Relaxed surfaces of SrMg2N2 (P-3m1)

Miller indices refer to the conventional cell with roughly a = 3.6 Å, c = 6.3 Å. A slab's termination, or an adsorbate's site, needn't be the most stable one. Unless it was free, the lattice is the bulk crystal's, which may come from another functional.

A (01-11) slab (12 Mg, 12 N and 6 Sr atoms), relaxed in r2SCAN+rVV10:
30
Lattice="3.6006 0 0 -1.8003 7.0527 0 0 0 31.0478" pbc="T T F"
Mg 1.8 3.978 7.893
Sr 0 0.071 8.346
N 0 4.921 8.385
N 1.8 2.021 8.793
Mg 0 2.952 9.466
Mg 0 5.436 10.462
N 1.8 6.389 11.139
Sr 1.8 1.337 11.342
N 0 3.44 11.513
Mg 1.8 4.392 12.15
Mg 1.8 6.79 13.296
N 1.8 0.7 13.974
Sr 0 2.765 14.117
N 1.8 4.813 14.272
Mg 0 5.77 14.962
Mg 1.8 1.123 16.086
N 0 2.08 16.776
Sr 1.8 4.128 16.931
N 0 6.193 17.074
Mg 0 0.103 17.752
Mg 0 2.501 18.898
N 1.8 3.453 19.535
Sr 0 5.557 19.706
N 0 0.505 19.909
Mg 1.8 1.458 20.586
Mg 1.8 3.941 21.582
N 0 4.873 22.255
N 1.8 1.972 22.662
Sr 1.8 6.822 22.702
Mg 0 2.915 23.155

A (01-12) slab (24 Mg, 24 N and 12 Sr atoms), relaxed in r2SCAN+rVV10:
60
Lattice="7.2012 0 0 0 8.8831 0 0 0 28.7233" pbc="T T F"
Sr 0 8.282 7.692
Mg 0 5.401 8.102
Mg 3.601 5.909 8.1
N 1.673 6.634 8.304
N 5.528 6.634 8.304
N 3.601 4.22 9.593
N 0 4.07 9.659
Sr 1.847 2.223 9.81
Sr 5.354 2.223 9.81
Mg 1.804 5.267 9.939
Mg 5.397 5.267 9.939
Mg 1.907 7.957 10.008
Mg 5.294 7.957 10.008
N 0 0.174 10.205
N 3.601 0.21 10.47
N 1.808 6.404 11.692
N 5.393 6.404 11.692
Mg 0 7.479 11.909
Mg 3.601 7.521 12.022
Mg 0 1.253 12.198
Sr 0 4.322 12.226
Sr 3.601 4.366 12.22
Mg 3.601 1.281 12.276
N 1.789 2.386 12.623
N 5.413 2.386 12.623
N 0 8.584 13.778
N 3.601 8.59 13.862
Mg 1.786 0.816 14.15
Mg 5.415 0.816 14.15
Sr 1.779 6.567 14.362
Sr 5.422 6.567 14.362
Mg 1.786 3.435 14.573
Mg 5.415 3.435 14.573
N 3.601 4.545 14.861
N 0 4.551 14.946
N 1.789 1.866 16.1
N 5.413 1.866 16.1
Mg 3.601 2.971 16.447
Mg 0 2.999 16.526
Sr 0 8.812 16.498
Sr 3.601 8.768 16.504
Mg 3.601 5.614 16.701
Mg 0 5.656 16.815
N 1.808 6.731 17.031
N 5.393 6.731 17.031
N 3.601 4.042 18.254
N 0 4.078 18.518
Mg 1.907 5.178 18.715
Mg 5.294 5.178 18.715
Mg 1.804 7.868 18.785
Mg 5.397 7.868 18.785
Sr 1.847 2.028 18.913
Sr 5.354 2.028 18.913
N 3.601 0.032 19.13
N 0 0.182 19.064
N 1.673 6.501 20.419
N 5.528 6.501 20.419
Mg 3.601 7.226 20.623
Mg 0 7.733 20.621
Sr 0 4.853 21.031

A (0001) slab (4 Mg, 4 N and 2 Sr atoms), relaxed in r2SCAN+rVV10:
10
Lattice="3.6006 0 0 -1.8003 3.1182 0 0 0 26.3981" pbc="T T F"
Mg 0 2.079 7.685
N 1.8 1.039 8.275
Sr 0 0 10.03
N 0 2.079 11.807
Mg 1.8 1.039 12.369
Mg 0 2.079 14.03
N 1.8 1.039 14.591
Sr 0 0 16.368
N 0 2.079 18.123
Mg 1.8 1.039 18.713

A (01-11) slab (16 Mg, 16 N and 8 Sr atoms), relaxed in r2SCAN+rVV10 with the first 10 atoms held:
40
Lattice="3.6006 0 0 -1.8003 7.0527 0 0 0 36.6415" pbc="T T F"
Mg 1.8 1.121 16.091
N 0 2.086 16.774
Sr 1.8 4.136 16.922
N 0 6.186 17.071
Mg 0 0.098 17.754
Mg 0 2.5 18.887
N 1.8 3.464 19.571
Sr 0 5.515 19.719
N 0 0.512 19.867
Mg 1.8 1.476 20.551
Mg 1.8 3.98 7.893
Sr 0 0.072 8.345
N 0 4.923 8.385
N 1.8 2.022 8.794
Mg 0 2.953 9.465
Mg 0 5.436 10.462
N 1.8 6.389 11.139
Sr 1.8 1.337 11.341
N 0 3.441 11.512
Mg 1.8 4.392 12.149
Mg 1.8 6.791 13.295
N 1.8 0.701 13.975
Sr 0 2.761 14.115
N 1.8 4.812 14.271
Mg 0 5.771 14.959
Mg 1.8 3.88 21.683
N 0 4.838 22.37
Sr 1.8 6.889 22.526
N 1.8 1.897 22.667
Mg 0 2.86 23.346
Mg 0 5.258 24.492
N 1.8 6.209 25.129
Sr 1.8 1.261 25.301
N 0 3.261 25.503
Mg 1.8 4.214 26.18
Mg 1.8 6.697 27.176
N 1.8 0.575 27.848
Sr 0 2.526 28.296
N 1.8 4.728 28.256
Mg 0 5.671 28.749
